Relaxed structures from a DFT study of a Si vacancy near the interface of Si3N4 on Si(001)

They can include metastable forms and reference structures, such as a clean host or a free molecule. Learned potentials proposed many of the starting structures, and made any amorphous part.

A periodic cell (H18N72Si162, charge -2), relaxed in r2SCAN:
252
Lattice="11.5491 0 0 0 11.5491 0 0.5542 0.4135 28.1478" pbc="T T T"
H 2.445 7.853 0.017
Si 6.55 8.986 0.084
N 6.507 10.676 0.103
N 0.004 4.865 0.176
H 0.369 5.799 0.315
N 4.117 0.272 0.592
Si 9.755 0.44 0.713
N 4.102 3.898 0.673
Si 10.02 4.536 1.003
Si 9.727 8.455 0.976
Si 2.436 11.556 1.14
Si 5.788 3.847 1.267
Si 2.869 7.813 1.447
Si 5.633 11.492 1.42
Si 1.234 2.089 1.469
Si 5.252 7.894 1.621
Si 2.919 3.637 2.034
Si 10.33 2.342 2.057
Si 9.893 6.399 2.39
Si 9.703 10.238 2.458
Si 6.215 1.985 2.593
Si 5.986 5.89 2.578
Si 2.165 9.769 2.632
Si 2.295 5.873 2.706
Si 5.77 9.777 2.953
Si 8.335 2.193 3.714
Si 4.204 2.393 3.813
Si 7.996 6.117 3.795
Si 0.231 6.103 3.861
Si 7.897 9.947 3.946
Si 0.129 10.056 3.854
Si 4.162 6.045 4.101
Si 3.881 9.958 4.218
Si 0.228 3.941 4.943
Si 0.225 0.559 5.086
Si 8.078 4.129 5.115
Si 0.212 8.055 5.143
Si 8.008 0.362 5.237
Si 7.943 7.983 5.244
Si 3.941 0.475 5.287
Si 4.16 4.124 5.398
Si 4.05 7.979 5.427
Si 5.996 0.385 6.538
Si 2.056 4.117 6.494
Si 9.993 4.133 6.491
Si 2.009 0.326 6.609
Si 9.95 0.265 6.575
Si 6.156 4.139 6.582
Si 2.061 7.967 6.633
Si 6.042 8.001 6.643
Si 9.883 7.963 6.581
Si 9.871 2.232 7.898
Si 2.09 2.25 7.944
Si 2.107 6.002 7.919
Si 9.874 6.016 7.922
Si 2.14 9.911 7.946
Si 6.014 9.959 7.925
Si 6.041 2.247 7.972
Si 6.051 6.052 7.962
Si 9.857 9.886 7.95
Si 0.195 2.231 9.328
Si 4.05 2.235 9.265
Si 7.973 2.225 9.307
Si 0.223 6.015 9.319
Si 4.06 6.035 9.258
Si 7.958 6.048 9.316
Si 0.231 9.85 9.331
Si 4.074 9.865 9.284
Si 7.923 9.876 9.316
Si 0.211 0.263 10.623
Si 4.061 0.267 10.581
Si 7.938 0.276 10.619
Si 0.21 4.137 10.726
Si 4.042 4.144 10.658
Si 7.919 4.146 10.701
Si 0.23 7.905 10.718
Si 4.068 7.924 10.676
Si 7.9 7.93 10.717
Si 5.983 0.284 11.921
Si 9.845 0.191 11.973
Si 2.147 0.265 11.95
Si 5.95 4.144 12.03
Si 2.152 4.138 12.08
Si 9.836 4.133 12.077
Si 2.164 7.892 12.099
Si 5.955 7.889 12.089
Si 9.835 7.862 12.077
Si 9.836 2.123 13.27
Si 2.175 2.159 13.346
Si 5.907 2.184 13.309
Si 2.11 9.906 13.319
Si 6.001 9.922 13.272
Si 9.828 9.813 13.35
Si 5.909 5.965 13.547
Si 2.172 5.984 13.584
Si 9.826 5.981 13.57
Si 7.876 2.061 14.526
Si 11.756 2.064 14.594
Si 4.073 10.048 14.576
Si 7.886 9.771 14.67
Si 11.742 9.812 14.705
Si 4.046 2.224 14.791
Si 7.834 5.88 14.909
Si 11.786 5.96 14.969
Si 4.051 5.957 15.105
Si 7.864 11.749 15.915
Si 4.136 8.24 15.979
Si 11.666 11.752 16.014
Si 4.023 0.303 16.125
Si 7.873 3.774 16.081
Si 11.729 3.825 16.1
Si 7.778 7.893 16.143
Si 11.862 8.002 16.235
Si 4.001 3.826 16.572
H 9.627 9.803 17.146
Si 9.699 0.691 17.279
Si 9.803 3.168 17.275
Si 9.756 8.31 17.289
Si 2.374 8.677 17.405
Si 6.037 11.713 17.376
Si 2.004 11.79 17.406
Si 5.914 8.539 17.479
Si 6.167 3.234 17.643
Si 1.812 3.314 17.735
N 6.087 10.148 18.181
N 2.12 10.244 18.268
N 6.276 1.557 18.45
N 1.63 1.641 18.49
N 2.785 7.433 18.57
N 5.658 7.395 18.774
N 9.802 3.993 18.875
H 6.406 6.713 18.874
H 11.595 7.176 18.896
H 6.83 10.118 18.89
N 6.64 4.334 18.959
N 1.341 4.519 18.954
Si 4.187 6.823 19.44
N 11.134 9.871 19.439
Si 9.928 11.137 19.39
N 4.019 5.09 19.458
Si 1.361 7.322 19.548
Si 9.825 8.691 19.596
Si 8.219 4.047 19.668
Si 11.328 4.239 19.76
Si 1.244 10.131 19.793
Si 0.776 1.354 20.048
N 8.747 10.052 20.104
N 10.663 0.845 20.235
Si 6.4 1.669 20.21
Si 5.365 4.288 20.211
Si 2.472 4.878 20.283
H 10.041 1.627 20.407
N 7.808 2.598 20.608
N 1.632 8.719 20.571
N 5.089 2.686 20.701
N 0.485 2.91 20.652
N 1.737 6.315 20.825
H 4 10.231 20.847
N 1.581 11.518 20.799
N 9.29 7.729 20.958
H 6.122 8.672 20.969
N 8.373 5.026 21.08
N 4.155 7.134 21.226
N 10.937 5.052 21.27
N 5.966 0.528 21.486
Si 2.575 7.694 21.548
Si 8.336 9.177 21.572
N 5.766 5.067 21.706
H 6.496 5.767 21.659
Si 9.573 6.125 21.674
N 6.61 9.193 21.696
N 3.073 4.346 21.837
N 3.976 10.347 21.862
Si 11.227 3.468 22.04
Si 8.273 3.57 21.992
Si 4.864 1.761 22.148
Si 2.638 11.421 22.218
Si 4.27 5.661 22.282
Si 5.685 10.533 22.28
N 3.151 1.528 22.357
N 9.76 2.757 22.367
H 11.589 8.658 22.5
H 10.92 11.542 22.698
Si 2.483 3.062 22.844
N 11.286 7.877 23.071
N 2.399 7.973 23.142
N 0.797 3.017 23.204
N 8.931 9.474 23.205
N 9.215 6.387 23.392
N 7.964 3.771 23.704
N 2.047 10.726 23.749
N 10.819 11.459 23.709
N 8.181 0.897 23.813
N 5.424 1.995 23.797
Si 9.777 8.026 23.825
Si 9.069 2.365 23.881
N 4.209 5.853 24.005
Si 1.089 7.334 23.963
N 6.017 10.769 23.995
Si 9.171 11.022 24.139
N 1.356 5.707 24.2
H 4.41 7.845 24.326
Si 2.638 9.167 24.324
Si 6.556 0.834 24.427
N 3.069 3.445 24.384
Si 8.357 5.294 24.483
H 0.608 5.2 24.678
N 4.273 8.771 24.724
Si 0.711 11.416 24.669
Si 11.945 2.656 24.813
Si 2.818 5.09 24.84
N 6.998 6.229 24.945
N 10.238 2.448 25.048
Si 4.449 2.712 25.08
Si 5.473 5.528 25.131
N 1.378 8.36 25.335
Si 5.54 9.719 25.31
N 1.261 1.34 25.366
N 10.033 8.32 25.546
N 8.742 10.778 25.805
N 5.227 4.011 25.879
N 11.941 3.971 25.91
N 9.155 4.888 25.972
N 11.763 10.627 26.05
N 6.553 0.988 26.162
Si 10.282 3.664 26.228
Si 11.604 8.952 26.233
N 3.88 1.606 26.258
N 6.941 8.788 26.292
Si 8.769 9.178 26.353
Si 6.736 7.021 26.507
N 2.827 5.078 26.599
N 4.76 10.53 26.559
N 5.183 6.382 26.681
Si 2.241 1.446 26.78
Si 5.033 0.593 27.02
H 3.978 10.041 26.973
Si 7.985 11.915 26.997
Si 1.424 4.308 27.231
Si 4.445 4.9 27.226
H 10.16 3.227 27.609
Si 8.682 5.114 27.667
N 7.85 6.593 27.69
Si 11.979 10.961 27.739
N 9.064 1.282 27.817
N 1.756 2.738 27.843
N 2.095 11.572 27.794
N 11.583 9.173 27.98
H 7.779 3.027 28.078
N 7.472 4.004 28.132
H 8.38 7.348 28.111
N 8.829 9.04 28.072

A periodic cell (H18N72Si162, charge +1, net moment 1 μB), relaxed in r2SCAN:
252
Lattice="11.5491 0 0 0 11.5491 0 0.5542 0.4135 28.1478" pbc="T T T"
N 8.549 0.953 0.119
N 11.293 4.91 0.087
Si 6.586 8.965 0.069
N 6.605 10.665 0.203
H 0.027 5.835 0.39
N 3.903 3.85 0.528
N 4.136 0.212 0.617
Si 9.758 4.448 0.87
Si 9.918 0.12 0.951
Si 9.755 8.336 0.956
Si 2.32 3.351 1.249
Si 5.531 3.772 1.203
Si 2.834 7.639 1.28
Si 2.534 11.453 1.279
Si 9.139 2.139 1.482
Si 5.219 7.803 1.522
Si 5.614 11.398 1.476
Si 2.102 5.609 2.344
Si 9.73 6.242 2.345
Si 5.875 5.776 2.485
Si 5.839 1.913 2.594
Si 2.213 9.524 2.551
Si 9.705 9.972 2.569
Si 1.991 1.591 2.895
Si 5.717 9.622 2.937
Si 7.907 2.103 3.63
Si 0.163 6.01 3.667
Si 7.852 6.008 3.756
Si 0.204 9.81 3.772
Si 3.958 5.724 3.872
Si 3.995 1.874 4.047
Si 7.827 9.786 3.956
Si 3.853 9.675 4.235
Si 0.474 0.314 4.926
Si 7.935 4.025 5.054
Si 0.167 4.143 5.138
Si 0.186 7.867 5.149
Si 7.962 0.247 5.152
Si 7.862 7.834 5.241
Si 4.028 3.879 5.283
Si 3.966 7.64 5.316
Si 4.091 11.622 5.49
Si 9.988 0.279 6.385
Si 2.058 4.003 6.548
Si 6.026 3.982 6.515
Si 9.815 4.059 6.489
Si 9.827 7.851 6.538
Si 2.041 7.789 6.608
Si 5.945 7.796 6.596
Si 2.095 0.18 6.653
Si 6.104 0.158 6.654
Si 9.888 9.835 7.828
Si 9.855 2.142 7.859
Si 5.983 5.883 7.937
Si 9.812 5.947 7.925
Si 2.092 9.735 7.939
Si 6.013 9.733 7.946
Si 2.065 2.126 7.965
Si 6.009 2.116 7.952
Si 2.065 5.893 7.966
Si 4.036 2.134 9.271
Si 7.948 2.13 9.276
Si 11.709 2.137 9.322
Si 4.029 5.929 9.275
Si 7.895 5.936 9.3
Si 11.713 5.912 9.324
Si 0.189 9.746 9.307
Si 4.051 9.764 9.272
Si 7.954 9.762 9.267
Si 4.034 0.169 10.575
Si 7.915 0.176 10.576
Si 11.731 0.165 10.603
Si 4.022 4.047 10.669
Si 7.909 4.047 10.691
Si 11.73 4.042 10.728
Si 4.038 7.837 10.671
Si 7.91 7.835 10.691
Si 11.736 7.815 10.714
Si 2.118 0.195 11.938
Si 5.97 0.213 11.9
Si 5.941 4.07 12.024
Si 9.815 11.662 11.951
Si 2.128 4.067 12.081
Si 9.814 4.057 12.081
Si 2.134 7.829 12.091
Si 5.949 7.84 12.065
Si 9.813 7.78 12.088
Si 9.818 2.047 13.259
Si 2.156 2.092 13.34
Si 5.898 2.116 13.299
Si 2.084 9.848 13.316
Si 9.806 9.752 13.345
Si 5.99 9.868 13.266
Si 5.908 5.915 13.528
Si 2.152 5.929 13.578
Si 9.816 5.913 13.577
Si 7.864 2.012 14.524
Si 11.74 2.018 14.586
Si 4.056 10.018 14.562
Si 7.873 9.737 14.674
Si 11.718 9.776 14.707
Si 4.037 2.184 14.777
Si 7.824 5.845 14.908
Si 11.776 5.927 14.974
Si 4.043 5.931 15.088
Si 7.855 11.718 15.927
Si 4.127 8.22 15.969
Si 11.65 11.724 16.018
Si 4.019 0.276 16.12
Si 7.871 3.739 16.07
Si 11.727 3.793 16.086
Si 7.778 7.864 16.145
Si 11.845 7.978 16.246
Si 4.003 3.806 16.553
H 9.616 9.792 17.137
Si 9.691 0.683 17.284
Si 9.806 3.159 17.273
Si 9.743 8.303 17.316
Si 2.365 8.682 17.399
Si 6.03 11.7 17.391
Si 1.998 11.79 17.401
Si 5.912 8.528 17.466
Si 6.17 3.221 17.641
Si 1.815 3.318 17.728
N 6.075 10.131 18.183
N 2.114 10.25 18.264
N 1.636 1.648 18.483
N 6.271 1.552 18.463
N 2.78 7.44 18.559
N 5.664 7.375 18.747
H 6.386 6.661 18.8
N 9.816 4.008 18.865
N 6.648 4.343 18.942
N 1.346 4.534 18.94
H 11.588 7.188 18.91
H 6.806 10.095 18.905
Si 4.189 6.834 19.416
Si 9.934 11.173 19.409
N 4.024 5.101 19.452
Si 1.361 7.337 19.545
N 11.133 9.902 19.456
Si 9.818 8.734 19.626
Si 8.233 4.08 19.65
Si 11.338 4.262 19.757
Si 1.251 10.156 19.797
Si 0.795 1.378 20.052
N 8.751 10.104 20.143
N 10.681 0.884 20.235
Si 6.42 1.694 20.222
Si 5.379 4.31 20.2
Si 2.476 4.893 20.272
H 10.061 1.672 20.39
N 7.832 2.631 20.598
N 1.638 8.739 20.561
N 5.116 2.715 20.723
N 0.513 2.94 20.66
N 1.753 6.336 20.825
N 1.605 11.543 20.816
H 4.034 10.236 20.91
N 9.301 7.792 21.011
N 8.393 5.069 21.065
H 6.129 8.681 21.1
N 4.17 7.171 21.2
N 10.951 5.078 21.276
N 6.015 0.583 21.539
Si 2.592 7.726 21.529
H 6.498 5.821 21.618
Si 8.357 9.253 21.624
N 5.784 5.105 21.689
Si 9.589 6.168 21.676
N 3.086 4.372 21.831
N 6.634 9.244 21.784
N 4.011 10.404 21.918
Si 11.247 3.491 22.043
Si 8.291 3.609 21.968
Si 4.902 1.81 22.182
Si 4.28 5.699 22.237
Si 2.665 11.476 22.238
Si 5.719 10.602 22.33
N 3.187 1.574 22.387
N 9.773 2.795 22.376
H 11.587 8.738 22.458
Si 2.496 3.099 22.844
H 11.02 11.566 22.834
N 11.301 7.978 23.065
N 2.425 8.069 23.118
N 0.808 3.01 23.22
N 8.962 9.579 23.279
N 9.251 6.447 23.411
N 7.962 3.827 23.679
Si 9.806 8.107 23.836
N 2.103 10.825 23.817
N 10.896 11.539 23.847
N 8.218 0.964 23.897
N 5.441 2.045 23.861
Si 9.084 2.441 23.887
Si 1.109 7.416 23.917
N 4.188 5.926 23.952
N 1.341 5.771 24.078
N 6.064 10.858 24.055
Si 9.239 11.123 24.236
H 4.463 7.938 24.269
Si 2.678 9.232 24.321
N 3.049 3.509 24.399
Si 8.327 5.358 24.435
Si 6.599 0.915 24.505
H 0.562 5.261 24.476
N 4.315 8.835 24.724
Si 11.965 2.708 24.841
Si 2.788 5.182 24.769
Si 0.811 11.512 24.787
N 6.978 6.316 24.891
N 10.246 2.511 25.07
Si 4.432 2.787 25.094
Si 5.447 5.628 25.07
N 1.424 8.387 25.325
Si 5.572 9.787 25.314
N 1.268 1.457 25.562
N 10.084 8.421 25.562
N 5.193 4.123 25.844
N 11.931 4.068 25.883
N 9.048 4.894 25.962
N 8.874 10.938 25.977
N 11.921 10.65 26.149
Si 10.278 3.775 26.186
Si 11.677 8.972 26.248
N 6.62 1.083 26.285
N 3.911 1.709 26.34
N 7.001 8.878 26.286
Si 6.728 7.108 26.449
Si 8.838 9.278 26.383
N 2.764 5.302 26.521
N 5.168 6.493 26.634
N 4.803 10.589 26.577
Si 2.288 1.666 26.962
H 4.067 10.063 27.03
Si 5.04 0.65 27.052
Si 4.378 5.033 27.133
Si 8.039 0.472 27.178
Si 1.377 4.511 27.175
H 6.995 3.241 27.398
H 10.226 3.273 27.555
Si 8.46 5.092 27.603
N 7.782 6.635 27.669
Si 12.087 10.934 27.817
N 1.992 3.104 27.966
N 7.2 4.008 28.032
H 8.441 7.333 27.993
H 3.006 8.264 28.003
N 11.648 9.138 28.019
N 2.064 11.806 28
N 8.87 9.017 28.086

A periodic cell (H18N72Si162, charge +1, net moment 1 μB), relaxed in r2SCAN:
252
Lattice="11.5491 0 0 0 11.5491 0 0.5542 0.4135 28.1478" pbc="T T T"
N 8.613 0.928 0.07
Si 6.593 8.997 0.058
N 11.452 4.675 0.215
N 6.633 10.696 0.185
N 4.169 0.228 0.569
H 0.336 5.498 0.617
N 4.05 3.956 0.655
Si 9.997 0.108 0.885
Si 9.84 4.412 0.893
Si 9.776 8.335 0.94
Si 2.509 11.504 1.093
Si 5.718 3.859 1.226
Si 1.361 2.014 1.363
Si 2.863 7.783 1.387
Si 5.641 11.463 1.449
Si 9.191 2.108 1.479
Si 5.249 7.888 1.567
Si 2.862 3.655 1.979
Si 9.823 6.247 2.344
Si 5.966 5.883 2.54
Si 9.726 10.005 2.542
Si 5.97 1.989 2.585
Si 2.193 9.729 2.596
Si 2.276 5.861 2.666
Si 5.739 9.727 2.951
Si 8.015 2.128 3.659
Si 4.011 2.38 3.803
Si 0.195 6.015 3.779
Si 7.95 6.082 3.786
Si 0.167 9.961 3.829
Si 7.851 9.868 3.956
Si 4.137 6.017 4.072
Si 3.859 9.914 4.224
Si 0.221 4.006 5.142
Si 7.998 4.08 5.069
Si 7.901 0.305 5.198
Si 0.17 0.363 5.24
Si 0.189 7.958 5.192
Si 3.882 0.442 5.268
Si 7.901 7.924 5.258
Si 4.133 4.104 5.376
Si 4.025 7.932 5.421
Si 5.927 0.344 6.538
Si 9.867 4.068 6.513
Si 9.807 0.252 6.598
Si 2.105 4.071 6.571
Si 6.115 4.096 6.58
Si 2.051 7.905 6.644
Si 9.836 7.923 6.587
Si 2.022 0.296 6.668
Si 6.003 7.954 6.654
Si 9.814 2.195 7.945
Si 9.835 5.986 7.933
Si 5.963 9.918 7.925
Si 2.07 2.211 8.009
Si 6.003 2.208 7.971
Si 2.074 5.98 7.971
Si 6.014 6.008 7.965
Si 2.087 9.847 7.967
Si 9.813 9.842 7.963
Si 4.039 2.201 9.301
Si 7.915 2.195 9.333
Si 4.041 5.994 9.281
Si 7.916 6.006 9.326
Si 11.727 5.979 9.339
Si 4.037 9.834 9.296
Si 11.732 9.821 9.346
Si 7.871 9.851 9.32
Si 11.704 2.203 9.357
Si 4.034 0.231 10.601
Si 7.906 0.245 10.633
Si 11.729 0.232 10.64
Si 4.019 4.113 10.685
Si 7.887 4.117 10.721
Si 11.726 4.109 10.75
Si 4.033 7.894 10.684
Si 7.872 7.9 10.717
Si 11.737 7.877 10.733
Si 5.958 0.258 11.937
Si 2.12 0.242 11.962
Si 9.815 11.716 11.984
Si 2.125 4.116 12.097
Si 5.926 4.122 12.053
Si 9.805 4.11 12.095
Si 9.799 7.842 12.091
Si 2.131 7.87 12.107
Si 5.928 7.867 12.095
Si 9.814 2.1 13.279
Si 5.887 2.16 13.322
Si 2.083 9.886 13.328
Si 5.984 9.9 13.283
Si 2.154 2.138 13.355
Si 9.806 9.795 13.363
Si 5.888 5.95 13.56
Si 2.148 5.968 13.594
Si 9.802 5.965 13.581
Si 7.857 2.043 14.536
Si 11.738 2.047 14.598
Si 4.052 10.035 14.576
Si 7.869 9.759 14.683
Si 11.72 9.798 14.717
Si 4.029 2.212 14.795
Si 7.815 5.873 14.92
Si 11.765 5.954 14.976
Si 4.03 5.949 15.113
Si 7.852 11.738 15.929
Si 4.125 8.233 15.98
Si 11.649 11.743 16.023
Si 4.014 0.292 16.125
Si 7.863 3.765 16.081
Si 11.721 3.817 16.093
Si 7.771 7.886 16.153
Si 11.847 7.994 16.249
Si 3.993 3.822 16.57
H 9.62 9.804 17.141
Si 9.688 0.692 17.288
Si 9.799 3.168 17.27
Si 9.745 8.313 17.307
Si 2.367 8.678 17.407
Si 6.025 11.707 17.387
Si 1.997 11.79 17.404
Si 5.906 8.536 17.479
Si 6.159 3.23 17.643
Si 1.81 3.32 17.727
N 6.071 10.142 18.188
N 2.114 10.246 18.266
N 1.633 1.647 18.481
N 6.265 1.558 18.453
N 2.78 7.433 18.566
H 6.397 6.686 18.832
N 5.657 7.379 18.756
N 9.807 4.006 18.862
N 6.638 4.339 18.95
N 1.343 4.533 18.938
H 11.585 7.179 18.907
H 6.806 10.11 18.906
Si 4.188 6.819 19.424
N 11.132 9.89 19.449
Si 9.931 11.16 19.408
N 4.021 5.086 19.456
Si 1.357 7.323 19.547
Si 8.223 4.065 19.647
Si 9.821 8.72 19.613
Si 11.333 4.256 19.745
Si 1.248 10.14 19.795
Si 0.79 1.369 20.045
N 8.75 10.084 20.136
N 10.678 0.867 20.242
Si 6.413 1.68 20.21
Si 5.372 4.295 20.21
Si 2.473 4.876 20.276
H 10.058 1.655 20.398
N 7.825 2.613 20.591
N 0.504 2.931 20.643
N 1.632 8.724 20.57
N 5.107 2.696 20.715
N 1.748 6.318 20.823
N 1.601 11.531 20.8
H 4.044 10.217 20.867
N 9.301 7.766 20.987
N 8.379 5.049 21.06
H 6.117 8.649 21.069
N 4.171 7.14 21.211
N 10.943 5.07 21.261
N 6.004 0.553 21.512
Si 2.593 7.699 21.526
H 6.484 5.798 21.64
Si 8.346 9.212 21.602
N 5.775 5.078 21.708
Si 9.578 6.145 21.657
N 3.078 4.349 21.837
N 6.625 9.21 21.753
N 4.01 10.363 21.878
Si 11.243 3.487 22.027
Si 8.281 3.591 21.964
Si 4.897 1.78 22.165
Si 2.666 11.432 22.208
Si 4.27 5.668 22.267
Si 5.713 10.568 22.3
N 3.185 1.533 22.385
N 9.771 2.785 22.359
H 11.6 8.653 22.445
H 10.937 11.55 22.712
Si 2.495 3.064 22.842
N 11.304 7.913 23.074
N 2.433 7.974 23.125
N 0.803 3.006 23.196
N 8.936 9.515 23.26
N 9.222 6.416 23.38
N 7.962 3.791 23.679
N 2.077 10.719 23.744
N 10.848 11.48 23.726
N 8.213 0.919 23.839
N 5.467 2.032 23.825
Si 9.791 8.053 23.816
Si 9.079 2.398 23.859
Si 1.111 7.34 23.926
N 4.192 5.862 23.996
N 6.054 10.824 24.029
N 1.35 5.707 24.153
Si 9.213 11.068 24.181
H 4.458 7.875 24.313
Si 2.675 9.161 24.302
N 3.062 3.449 24.398
Si 8.334 5.327 24.424
Si 6.604 0.882 24.463
H 0.581 5.203 24.584
N 4.316 8.798 24.718
Si 0.747 11.391 24.654
Si 11.951 2.631 24.796
Si 2.798 5.102 24.826
N 6.982 6.26 24.919
N 10.234 2.445 25.052
Si 4.462 2.742 25.073
Si 5.455 5.562 25.113
N 1.426 8.328 25.322
Si 5.586 9.744 25.296
N 1.274 1.319 25.356
N 10.056 8.342 25.545
N 11.95 3.968 25.881
N 5.21 4.053 25.892
N 9.121 4.901 25.924
N 8.869 10.892 25.927
N 11.821 10.582 26.044
N 6.658 1.064 26.242
N 3.938 1.585 26.23
Si 10.29 3.719 26.16
Si 11.646 8.899 26.201
N 7.007 8.839 26.279
Si 8.833 9.237 26.362
Si 6.733 7.068 26.467
N 2.79 5.116 26.603
N 4.875 10.529 26.598
Si 2.298 1.405 26.721
N 5.173 6.439 26.66
Si 5.1 0.609 27.012
H 4.046 10.082 26.968
Si 8.082 0.454 27.135
Si 1.418 4.268 27.208
Si 4.414 4.97 27.207
H 7.151 3.22 27.47
H 10.178 3.246 27.532
Si 8.581 5.128 27.573
N 7.827 6.632 27.67
Si 0.558 10.839 27.706
N 1.818 2.692 27.773
N 2.169 11.525 27.752
N 7.328 4.053 28.021
H 8.435 7.368 28.012
N 11.646 9.092 27.967
H 2.982 8.245 28.112
N 8.879 9.029 28.078
